Relaxed structures from a DFT study of F on O's site in amorphous In-Ga-Zn oxide (In:Ga:Zn = 2:1:3)

They can include metastable forms and reference structures, such as a clean host or a free molecule. Learned potentials proposed many of the starting structures, and made any amorphous part.

A periodic cell (FGa12In24O89Zn36, charge +1), relaxed in r2SCAN:
162
Lattice="12.7144 0 0 0 12.7144 0 0 0 12.7144" pbc="T T T"
O 1.764 3.259 0.124
O 9.517 3.525 0.119
Zn 10.145 11.028 0.128
O 12.106 11.237 0.33
O 9.088 0.021 0.587
Zn 7.682 9.178 0.572
Zn 12.607 9.289 0.644
O 11.825 1.505 0.677
Zn 9.883 1.843 0.941
Zn 5.205 11.202 1.025
O 5.766 0.295 1.086
In 3.484 4.18 1.117
O 2.344 5.98 1.116
Zn 10.116 7.472 1.092
O 1.741 9.348 1.124
Zn 4.516 7.357 1.231
O 9.585 9.42 1.209
O 1.875 0.487 1.275
Ga 0.095 12.691 1.253
Zn 0.241 2.969 1.374
O 11.79 4.592 1.397
In 7.127 5.867 1.373
O 6.479 7.865 1.376
Ga 0.459 5.983 1.514
O 12.067 7.577 1.533
O 7.1 10.635 1.774
O 5.119 5.476 1.915
In 7.536 0.023 2.146
O 9.019 6.091 2.109
O 4.259 10.47 2.582
O 9.751 2.321 2.869
Zn 2.476 1.395 2.952
O 6.906 1.841 3.046
O 3.618 3.235 2.958
In 10.432 4.494 3.007
In 2.546 9.28 2.996
O 12.232 12.442 2.982
O 0.98 2.706 3.127
In 6.072 9.206 3.131
O 4.326 7.873 3.163
In 9.19 10.136 3.312
O 0.626 5.644 3.381
Zn 10.648 0.705 3.504
Zn 12.018 7.95 3.528
O 9.032 12.22 3.578
Ga 4.938 6.157 3.666
O 7.96 8.562 3.753
Zn 5.139 2.262 3.906
Ga 8.18 2.644 4.025
In 2.155 4.396 3.97
O 3.912 0.782 4.052
O 10.774 6.427 4.095
O 1.119 8.311 4.063
O 10.903 9.397 4.229
In 8.644 6.703 4.337
O 8.698 4.418 4.363
O 6.564 6.145 4.465
O 6.192 10.795 4.498
In 4.18 11.551 4.498
O 2.148 10.803 4.579
Zn 12.692 2.493 4.787
O 3.712 5.516 4.826
In 0.322 11.92 4.829
O 11.266 3.703 4.856
O 1.169 1.081 5.343
O 11.169 0.347 5.423
In 12.239 5.636 5.423
O 6.049 3.033 5.454
O 8.646 1.941 5.684
O 1.106 4.209 5.81
O 8.736 10.522 5.852
In 9.112 12.575 5.946
Zn 6.304 4.841 5.997
In 1.469 9.032 5.978
Zn 3.851 6.833 6.215
In 10.346 9.221 6.231
Ga 6.821 10.721 6.222
In 9.581 3.869 6.34
O 12.551 10.491 6.284
O 9.136 7.447 6.371
O 3.513 8.676 6.434
O 0.139 7.343 6.493
O 4.611 11.183 6.531
Zn 6.666 1.722 6.675
O 7.136 12.473 6.877
Ga 1.831 1.532 6.972
Zn 11.496 1.102 7.166
O 7.92 4.967 7.217
O 11.079 5.132 7.21
O 5.511 6.31 7.185
O 3.021 2.887 7.339
O 6.448 9.255 7.349
Ga 2.002 4.382 7.405
In 7.353 7.299 7.547
O 2.746 6.05 7.684
Ga 4.61 9.465 7.746
O 2.262 0.011 7.931
O 10.416 2.696 7.926
Ga 4.03 12.286 7.869
O 9.932 0.037 7.961
O 0.286 1.877 8.014
Zn 10.182 6.494 8.119
Ga 12.571 10.363 8.133
O 5.038 1.062 8.227
O 1.271 9.189 8.217
O 10.839 9.642 8.241
In 0.777 6.957 8.44
O 7.62 2.034 8.544
Zn 11.863 3.744 8.667
Zn 7.282 3.998 8.824
O 0.826 4.743 8.82
Zn 6.67 0.252 8.873
Ga 9.346 1.588 8.896
O 4.39 10.891 9.027
Zn 4.053 2.546 9.065
In 4.364 6.071 9.068
O 8.862 7.54 9.146
O 5.354 4.069 9.342
O 4.321 8.274 9.304
Zn 1.081 0.692 9.425
O 12.41 11.668 9.38
O 11.619 7.017 9.469
Zn 10.427 11.767 9.573
F 6.371 6.689 9.682
Zn 2.517 9.116 9.752
O 2.395 2.351 10.142
O 8.641 4.586 10.123
In 10.467 8.685 10.133
O 1.721 7.399 10.304
O 7.305 12.022 10.33
O 10.016 0.952 10.524
Zn 7.703 10.275 10.63
O 11.981 3.443 10.724
In 1.4 4.115 10.832
Zn 4.075 11.511 10.803
O 3.413 5.174 10.851
In 8.143 6.502 10.877
O 9.676 10.518 10.903
Zn 5.329 8.611 11.05
O 2.253 10.565 11.011
Zn 12.686 7.339 11.2
Zn 0.379 11.102 11.215
O 0.634 0.48 11.292
Zn 5.222 4.34 11.282
O 4.2 0.567 11.444
Zn 11.712 1.6 11.366
O 7.309 8.614 11.407
O 12.131 9.143 11.42
Zn 8.334 0.431 11.533
O 7.104 1.914 11.639
Zn 8.014 3.572 11.657
Zn 2.548 6.59 11.903
In 10.964 4.8 12.048
O 9.964 6.742 11.967
In 2.397 1.356 12.093
O 6.837 5.263 12.132
O 0.275 5.698 12.101
O 4.896 10.306 12.091
O 3.975 7.829 12.236
Ga 5.532 1.426 12.407
Zn 3.053 9.615 12.541
O 4.692 3.059 12.617

A periodic cell (FGa12In24O89Zn36, charge +1), relaxed in HSE06:
162
Lattice="12.7144 0 0 0 12.7144 0 0 0 12.7144" pbc="T T T"
O 1.775 3.255 0.117
O 9.545 3.488 0.09
Zn 10.152 11.016 0.104
O 12.109 11.236 0.327
O 9.086 0.015 0.571
Zn 7.668 9.18 0.568
Zn 12.616 9.281 0.642
O 11.842 1.495 0.675
Zn 9.903 1.827 0.948
Zn 5.207 11.221 1.03
O 5.805 0.303 1.066
In 3.484 4.178 1.12
O 2.334 5.955 1.123
Zn 10.123 7.455 1.083
O 1.74 9.36 1.148
Zn 4.525 7.363 1.241
O 9.58 9.413 1.194
O 1.869 0.498 1.263
Ga 0.1 12.681 1.256
Zn 0.254 2.963 1.372
O 11.791 4.586 1.419
In 7.125 5.88 1.377
O 6.483 7.867 1.388
Ga 0.457 5.981 1.528
O 12.066 7.571 1.546
O 7.103 10.635 1.782
O 5.124 5.488 1.916
In 7.551 0.015 2.135
O 9.009 6.084 2.12
O 4.265 10.474 2.581
Zn 2.498 1.412 2.932
O 9.796 2.302 2.87
O 3.627 3.264 2.962
In 10.449 4.505 3.029
In 2.552 9.303 3.004
O 12.259 12.428 2.988
O 6.938 1.819 3.063
O 1.01 2.728 3.121
In 6.074 9.218 3.134
O 4.338 7.89 3.171
In 9.188 10.116 3.268
O 0.628 5.653 3.394
Zn 10.653 0.654 3.517
Zn 12.019 7.952 3.546
O 9.034 12.183 3.557
Ga 4.946 6.173 3.662
O 7.959 8.566 3.749
Zn 5.157 2.266 3.914
O 3.931 0.779 4.019
Ga 8.241 2.618 3.997
In 2.168 4.423 3.969
O 10.768 6.421 4.119
O 1.115 8.355 4.063
O 10.858 9.377 4.249
In 8.637 6.702 4.325
O 8.711 4.397 4.35
O 6.573 6.138 4.45
O 6.168 10.779 4.51
In 4.187 11.563 4.495
O 2.179 10.82 4.565
Zn 0.013 2.524 4.773
O 3.71 5.551 4.814
In 0.356 11.926 4.828
O 11.275 3.707 4.861
O 11.158 0.309 5.429
O 1.159 1.085 5.351
In 12.244 5.627 5.433
O 6.004 3.036 5.487
O 8.661 1.932 5.669
O 1.122 4.209 5.803
O 8.687 10.54 5.887
Zn 6.328 4.845 5.987
In 1.477 9.019 5.983
In 9.105 12.566 5.956
Zn 3.857 6.83 6.238
In 10.247 9.216 6.215
Ga 6.773 10.747 6.239
In 9.583 3.869 6.33
O 12.621 10.506 6.266
O 9.084 7.443 6.363
O 0.233 7.285 6.487
O 3.506 8.676 6.458
O 4.625 11.201 6.535
Zn 6.702 1.736 6.656
O 7.128 12.496 6.87
Ga 1.821 1.536 6.973
Zn 11.483 1.103 7.151
O 7.934 4.95 7.205
O 11.068 5.136 7.2
O 5.53 6.322 7.197
O 3.004 2.885 7.347
Ga 2.002 4.386 7.404
O 6.434 9.274 7.378
In 7.338 7.325 7.556
O 2.77 6.031 7.706
Ga 4.598 9.453 7.769
O 2.251 0.015 7.918
O 10.413 2.702 7.913
Ga 4.012 12.277 7.876
O 9.919 0.05 7.959
O 0.274 1.874 8.005
Zn 10.158 6.47 8.133
Ga 12.567 10.358 8.098
O 1.25 9.171 8.221
O 10.845 9.62 8.172
O 5.008 1.034 8.283
In 0.784 6.952 8.449
O 7.622 2.045 8.531
Zn 11.871 3.736 8.664
Zn 7.275 4.01 8.819
O 0.83 4.745 8.82
Zn 6.673 0.273 8.869
Ga 9.344 1.603 8.884
O 4.315 10.868 9.027
Zn 4.048 2.551 9.062
In 4.374 6.068 9.075
O 8.857 7.553 9.148
O 4.316 8.258 9.321
Zn 1.083 0.697 9.411
O 5.345 4.081 9.35
O 11.61 7.032 9.445
O 12.394 11.635 9.369
Zn 10.431 11.809 9.58
F 6.376 6.681 9.702
Zn 2.5 9.11 9.753
O 2.386 2.358 10.149
O 8.624 4.599 10.116
In 10.488 8.715 10.072
O 1.693 7.396 10.316
O 7.309 12.021 10.315
O 10.007 0.967 10.513
Zn 7.72 10.272 10.599
O 11.991 3.451 10.727
In 1.405 4.116 10.832
Zn 4.058 11.51 10.813
O 3.409 5.181 10.854
In 8.159 6.503 10.879
O 9.685 10.514 10.867
O 2.239 10.553 11.023
Zn 5.318 8.612 11.073
Zn 12.648 7.315 11.189
Zn 0.371 11.097 11.205
O 0.625 0.478 11.268
Zn 5.229 4.358 11.291
Zn 11.711 1.609 11.365
O 7.305 8.624 11.403
O 12.094 9.121 11.431
Zn 8.313 0.447 11.525
O 4.175 0.564 11.487
O 7.085 1.931 11.62
Zn 8.026 3.58 11.661
Zn 2.543 6.591 11.907
O 9.961 6.683 11.984
In 2.371 1.355 12.083
In 10.98 4.78 12.072
O 6.859 5.275 12.146
O 0.27 5.687 12.11
O 4.883 10.314 12.101
O 3.958 7.836 12.258
Ga 5.523 1.441 12.406
O 4.711 3.083 12.634
Zn 3.041 9.62 12.551

A periodic cell (FGa12In24O89Zn36, charge -1), relaxed in r2SCAN:
162
Lattice="12.7144 0 0 0 12.7144 0 0 0 12.7144" pbc="T T T"
O 1.801 3.24 0.11
O 9.613 3.558 0.144
Zn 10.212 10.974 0.155
O 12.189 11.212 0.382
O 9.173 0.016 0.639
O 11.873 1.53 0.659
Zn 7.877 9.231 0.747
Zn 0.01 9.274 0.719
Zn 9.929 1.847 0.931
Zn 10.119 7.477 1.024
In 3.525 4.111 1.099
O 2.408 5.946 1.076
O 5.753 0.35 1.164
O 6.357 8.002 1.227
O 1.849 9.089 1.243
Zn 5.144 11.291 1.235
O 1.894 0.478 1.28
In 7.054 6.025 1.306
Zn 4.078 7.172 1.302
O 9.721 9.437 1.325
Ga 0.106 12.708 1.276
Zn 0.29 2.979 1.381
O 11.874 4.617 1.411
Ga 0.516 6.025 1.549
O 12.064 7.54 1.474
O 5.132 5.417 1.901
O 7.165 10.687 1.88
O 8.974 6.107 2.031
In 7.575 0.096 2.136
O 4.198 10.402 2.67
O 9.721 2.349 2.851
O 3.654 3.193 2.941
In 10.386 4.481 2.928
Zn 2.493 1.364 2.96
O 6.908 1.904 3.035
O 12.2 12.547 2.993
O 1.024 2.712 3.134
O 4.322 7.73 3.111
In 5.965 9.157 3.111
In 2.556 9.123 3.243
O 0.774 5.716 3.395
Zn 11.743 8.052 3.413
Zn 10.607 0.758 3.55
In 8.955 10.219 3.493
O 7.869 8.478 3.616
Ga 4.964 6.053 3.672
O 8.971 12.326 3.658
Zn 5.153 2.216 3.918
O 3.931 0.744 4.028
In 2.222 4.371 3.985
O 10.758 6.401 4.003
O 0.731 8.582 3.958
Ga 8.152 2.671 4.069
In 8.641 6.694 4.3
O 10.697 9.423 4.264
O 8.718 4.431 4.362
O 6.59 6.086 4.444
O 6.169 10.722 4.502
In 4.101 11.501 4.548
O 2.044 10.93 4.552
Zn 12.713 2.53 4.794
O 11.285 3.733 4.793
In 0.261 11.957 4.836
O 3.788 5.422 4.885
In 12.256 5.671 5.335
O 1.143 1.114 5.396
O 3.234 8.624 5.404
O 11.132 0.36 5.45
O 6.062 2.993 5.478
O 8.666 1.973 5.707
O 1.109 4.225 5.79
O 8.647 10.542 5.823
In 1.286 9.039 5.909
Zn 6.247 4.823 6.004
In 9.055 12.59 5.993
Zn 3.888 7.047 6.141
In 9.601 3.883 6.332
O 9.164 7.439 6.317
In 10.273 9.288 6.285
O 12.421 10.53 6.308
Ga 6.605 10.757 6.289
O 0.073 7.335 6.496
O 4.69 11.323 6.508
Zn 6.567 1.686 6.76
Ga 1.846 1.538 7.014
O 7.134 12.483 6.958
O 5.495 6.356 7.09
Zn 11.497 1.098 7.182
O 7.907 4.964 7.201
O 11.114 5.126 7.166
O 3.028 2.917 7.337
Ga 2.062 4.456 7.341
O 6.552 9.233 7.395
In 7.403 7.25 7.5
O 2.766 6.147 7.593
O 10.432 2.706 7.936
Ga 4.07 12.226 7.92
O 2.309 0.011 7.962
O 9.939 0.041 7.993
O 0.292 1.849 8.056
Zn 10.292 6.528 8.085
O 1.303 9.224 8.141
Ga 12.554 10.347 8.148
O 5.055 1.063 8.267
O 10.811 9.654 8.299
In 0.827 6.992 8.417
O 7.635 2.035 8.604
Zn 11.927 3.739 8.623
Zn 7.318 4.002 8.828
O 0.886 4.76 8.779
Ga 9.369 1.602 8.93
Zn 6.676 0.271 8.997
In 4.411 6.118 8.991
Zn 4.069 2.561 9.058
O 8.934 7.49 9.111
Ga 5.656 9.459 9.051
O 4.283 8.218 9.202
O 4.514 10.973 9.19
O 5.375 4.088 9.289
Zn 1.092 0.62 9.432
O 12.423 11.641 9.411
O 11.679 7.065 9.451
F 6.464 6.654 9.589
Zn 2.645 9.18 9.638
Zn 10.414 11.734 9.591
O 2.429 2.322 10.141
O 8.676 4.538 10.14
In 10.446 8.668 10.2
O 1.733 7.496 10.263
Zn 7.637 10.149 10.439
O 7.311 12.034 10.448
O 10.061 0.962 10.546
O 12.042 3.438 10.698
In 1.448 4.096 10.791
O 3.424 5.165 10.757
In 8.219 6.475 10.859
O 9.646 10.52 10.925
O 2.304 10.522 11.042
Zn 4.16 11.473 10.982
Zn 5.25 4.393 11.229
Zn 0.004 7.364 11.191
Zn 0.416 11.046 11.235
O 0.665 0.447 11.303
Zn 11.761 1.597 11.351
O 4.246 0.568 11.505
O 12.134 9.152 11.481
Zn 8.405 0.373 11.582
O 7.668 8.488 11.63
Zn 8.068 3.588 11.72
O 7.217 1.904 11.805
Zn 2.573 6.597 11.76
O 10.09 6.716 11.908
Zn 5.728 8.57 11.941
In 11.07 4.803 12.042
In 2.42 1.333 12.088
O 6.852 5.275 12.099
O 0.377 5.701 12.056
O 4.016 7.767 12.241
Ga 5.585 1.441 12.437
O 4.865 10.309 12.357
O 4.738 3.08 12.545
Zn 3.031 9.539 12.585

A periodic cell (FGa12In24O89Zn36, charge -1), relaxed in HSE06:
162
Lattice="12.7144 0 0 0 12.7144 0 0 0 12.7144" pbc="T T T"
O 1.814 3.241 0.107
O 9.637 3.526 0.116
Zn 10.221 10.95 0.142
O 12.199 11.206 0.384
O 9.171 0.018 0.632
O 11.891 1.52 0.657
Zn 0.026 9.264 0.73
Zn 7.875 9.223 0.769
Zn 9.954 1.837 0.939
Zn 10.13 7.467 1.014
O 5.795 0.356 1.142
In 3.528 4.118 1.099
O 2.403 5.934 1.088
O 6.347 8.01 1.245
Zn 5.158 11.305 1.231
O 1.892 0.494 1.262
In 7.045 6.049 1.305
Zn 4.052 7.18 1.323
O 1.864 9.093 1.263
O 9.722 9.432 1.331
Ga 0.116 12.7 1.276
Zn 0.305 2.972 1.381
O 11.873 4.608 1.429
O 12.069 7.532 1.49
Ga 0.515 6.02 1.557
O 5.133 5.438 1.898
O 7.173 10.691 1.896
O 8.958 6.109 2.037
In 7.589 0.087 2.131
O 4.214 10.411 2.664
Zn 2.518 1.384 2.932
O 9.773 2.341 2.853
O 3.661 3.231 2.942
O 6.942 1.889 3.049
In 10.408 4.493 2.954
O 12.229 12.54 2.997
O 1.051 2.728 3.133
O 4.327 7.749 3.128
In 5.961 9.168 3.114
In 2.559 9.162 3.26
O 0.764 5.716 3.402
Zn 11.752 8.04 3.44
In 8.95 10.208 3.491
Zn 10.617 0.712 3.558
O 7.859 8.48 3.621
O 8.974 12.304 3.646
Ga 4.97 6.069 3.668
Zn 5.175 2.236 3.921
O 3.96 0.756 3.981
Ga 8.223 2.644 4.034
In 2.228 4.397 3.982
O 10.75 6.393 4.026
O 0.727 8.632 3.956
In 8.63 6.692 4.288
O 10.663 9.389 4.289
O 8.732 4.415 4.351
O 6.598 6.069 4.429
O 6.15 10.714 4.509
O 2.077 10.968 4.497
In 4.116 11.531 4.528
Zn 0.031 2.55 4.783
O 11.292 3.732 4.803
In 0.297 11.961 4.832
O 3.783 5.448 4.868
O 1.133 1.114 5.416
In 12.247 5.651 5.352
O 3.206 8.625 5.413
O 11.127 0.328 5.453
O 6.004 2.989 5.522
O 8.679 1.967 5.69
O 1.121 4.228 5.785
O 8.627 10.556 5.819
In 1.27 9.009 5.913
Zn 6.262 4.821 5.997
In 9.048 12.589 5.996
Zn 3.875 7.047 6.148
In 9.588 3.878 6.33
O 9.113 7.435 6.309
In 10.196 9.27 6.281
O 12.487 10.546 6.29
Ga 6.582 10.763 6.29
O 0.121 7.285 6.495
O 4.684 11.369 6.489
Zn 6.546 1.678 6.766
Ga 1.835 1.54 7.028
O 7.133 12.485 6.95
O 5.502 6.362 7.09
Zn 11.484 1.093 7.169
O 7.912 4.955 7.195
O 11.091 5.122 7.163
Ga 2.054 4.458 7.344
O 3.006 2.917 7.35
O 6.522 9.235 7.383
In 7.381 7.269 7.505
O 2.772 6.132 7.608
O 10.428 2.705 7.926
Ga 4.061 12.221 7.925
O 2.306 0.018 7.965
O 9.928 0.043 7.989
O 0.277 1.837 8.06
Zn 10.268 6.502 8.107
O 1.279 9.201 8.141
Ga 12.548 10.343 8.118
O 10.816 9.632 8.241
O 5.046 1.047 8.295
In 0.827 6.986 8.428
O 7.638 2.042 8.593
Zn 11.928 3.723 8.629
Zn 7.315 4.011 8.829
O 0.88 4.761 8.781
Ga 9.366 1.605 8.917
Zn 6.69 0.274 8.994
In 4.418 6.116 8.983
Zn 4.065 2.565 9.054
O 8.93 7.503 9.114
Ga 5.644 9.449 9.064
O 4.272 8.198 9.197
O 4.461 10.948 9.179
O 5.366 4.1 9.295
Zn 1.078 0.595 9.421
O 11.669 7.079 9.437
O 12.408 11.607 9.407
F 6.471 6.646 9.593
Zn 2.637 9.174 9.628
Zn 10.409 11.767 9.607
O 8.659 4.562 10.139
O 2.427 2.338 10.152
In 10.459 8.694 10.153
O 1.703 7.495 10.272
Zn 7.615 10.14 10.432
O 7.348 12.044 10.437
O 10.064 0.973 10.532
O 12.053 3.445 10.706
In 1.453 4.103 10.794
O 3.419 5.174 10.754
In 8.231 6.488 10.868
O 9.654 10.506 10.902
O 2.296 10.507 11.049
Zn 4.153 11.474 10.975
Zn 5.254 4.41 11.234
Zn 12.685 7.343 11.189
Zn 0.412 11.026 11.232
O 0.663 0.443 11.286
Zn 11.766 1.603 11.351
O 4.228 0.566 11.538
O 12.105 9.133 11.497
Zn 8.394 0.407 11.584
Zn 8.075 3.607 11.728
O 7.684 8.462 11.667
O 7.195 1.93 11.775
Zn 2.585 6.611 11.75
O 10.099 6.667 11.921
Zn 5.729 8.581 11.94
In 2.403 1.338 12.074
In 11.084 4.785 12.063
O 6.866 5.289 12.113
O 0.376 5.69 12.067
O 4.014 7.775 12.262
Ga 5.578 1.457 12.434
O 4.866 10.323 12.357
O 4.747 3.101 12.556
Zn 3.038 9.548 12.594

A periodic cell (Ga12In24O90Zn36), relaxed in r2SCAN:
162
Lattice="12.7144 0 0 0 12.7144 0 0 0 12.7144" pbc="T T T"
O 1.738 3.242 0.121
O 9.527 3.494 0.119
Zn 10.171 11.014 0.152
O 12.138 11.22 0.352
O 9.104 0.008 0.607
Zn 7.719 9.17 0.603
Zn 12.639 9.266 0.641
O 11.818 1.499 0.684
Zn 9.879 1.84 0.987
O 1.796 9.277 1.048
Zn 5.241 11.152 0.968
O 5.773 0.255 1.076
In 3.452 4.185 1.09
O 2.297 5.972 1.097
Zn 10.102 7.449 1.085
Zn 4.588 7.388 1.168
O 1.875 0.485 1.28
O 9.62 9.417 1.26
Ga 0.093 12.695 1.263
Zn 0.216 2.978 1.373
O 11.758 4.585 1.411
O 6.523 7.846 1.413
In 7.115 5.827 1.47
Ga 0.425 5.972 1.507
O 12.052 7.574 1.539
O 7.12 10.621 1.796
O 5.053 5.488 1.861
O 9.031 6.074 2.141
In 7.543 0.013 2.152
O 4.269 10.465 2.543
Zn 2.467 1.404 2.945
O 9.709 2.332 2.904
O 3.604 3.246 2.943
In 2.543 9.274 2.948
O 6.905 1.85 2.991
In 10.406 4.473 3.033
O 12.207 12.466 2.989
O 0.965 2.703 3.127
O 4.312 7.878 3.117
In 6.068 9.201 3.137
In 9.191 10.124 3.341
O 0.602 5.642 3.383
Zn 10.62 0.732 3.534
Zn 11.99 7.931 3.541
Ga 4.87 6.153 3.62
O 9.026 12.21 3.601
Zn 5.138 2.257 3.838
O 7.944 8.562 3.806
O 3.908 0.797 4.042
In 2.132 4.395 3.962
O 1.094 8.336 4.022
Ga 8.062 2.672 4.109
O 10.758 6.419 4.141
O 6.564 6.031 4.255
O 10.877 9.359 4.295
O 8.702 4.418 4.416
In 8.626 6.696 4.38
O 2.133 10.821 4.493
O 6.172 10.801 4.493
In 4.159 11.553 4.451
Zn 12.692 2.479 4.797
O 3.672 5.535 4.813
In 0.322 11.927 4.819
O 11.272 3.689 4.879
O 6.186 3.021 5.337
O 11.171 0.341 5.439
O 1.179 1.082 5.354
In 12.237 5.617 5.44
O 8.653 1.917 5.708
O 1.119 4.202 5.823
Zn 6.37 4.859 5.937
In 1.457 9.025 5.948
O 8.723 10.517 5.858
In 9.109 12.566 5.963
Zn 3.847 6.845 6.223
Ga 6.823 10.707 6.205
In 10.26 9.157 6.276
O 12.603 10.512 6.283
In 9.59 3.843 6.366
O 9.03 7.416 6.425
O 3.501 8.696 6.352
O 0.197 7.305 6.484
O 4.517 11.203 6.49
Zn 6.651 1.738 6.705
O 7.116 12.454 6.871
Ga 1.83 1.545 6.984
O 5.528 6.275 7.078
Zn 11.5 1.08 7.186
O 7.917 4.884 7.229
O 11.077 5.125 7.232
O 3.034 2.892 7.339
O 6.402 9.269 7.316
Ga 2.034 4.4 7.408
O 2.795 6.049 7.724
In 7.27 7.324 7.729
Ga 4.566 9.525 7.701
Ga 4.057 12.344 7.833
O 10.427 2.673 7.945
O 2.287 0.038 7.954
O 9.935 0.016 7.976
O 0.288 1.87 8.026
Ga 12.563 10.352 8.122
O 5.078 1.127 8.15
Zn 10.161 6.449 8.171
O 1.254 9.169 8.211
O 10.836 9.63 8.24
In 0.796 6.951 8.451
O 7.624 2.005 8.566
Zn 11.88 3.73 8.671
O 0.84 4.736 8.814
Zn 6.656 0.206 8.857
Ga 9.348 1.569 8.911
Zn 7.295 3.978 8.858
O 4.565 11.006 8.989
Zn 4.06 2.558 9.076
In 4.464 6.083 9.069
O 8.918 7.546 9.181
O 4.211 8.359 9.196
Zn 1.096 0.686 9.439
O 5.372 4.037 9.373
O 12.425 11.655 9.379
O 11.639 7.013 9.474
Zn 10.446 11.765 9.601
O 6.314 6.87 9.71
Zn 2.479 9.11 9.754
O 2.399 2.341 10.143
O 8.651 4.584 10.158
In 10.461 8.673 10.163
O 1.709 7.392 10.334
O 7.345 12.055 10.337
O 10.034 0.947 10.536
O 11.982 3.439 10.718
Zn 7.705 10.32 10.701
In 1.401 4.116 10.834
Zn 4.136 11.475 10.777
O 3.404 5.148 10.86
In 8.04 6.506 10.87
Zn 5.431 8.446 10.887
O 9.707 10.532 10.932
O 2.283 10.577 10.992
Zn 12.677 7.323 11.209
Zn 0.401 11.094 11.222
O 0.638 0.473 11.304
Zn 5.221 4.351 11.313
O 4.208 0.538 11.44
Zn 11.721 1.606 11.379
O 12.14 9.139 11.425
O 7.402 8.66 11.466
Zn 8.359 0.457 11.557
O 7.108 1.914 11.681
Zn 8 3.583 11.696
Zn 2.567 6.587 11.905
In 10.924 4.802 12.026
O 9.91 6.732 11.966
O 4.962 10.245 12.033
In 2.414 1.348 12.093
O 0.225 5.678 12.105
O 6.83 5.215 12.215
O 4.048 7.785 12.158
Ga 5.529 1.406 12.413
Zn 3.129 9.565 12.474
O 4.645 3.018 12.609
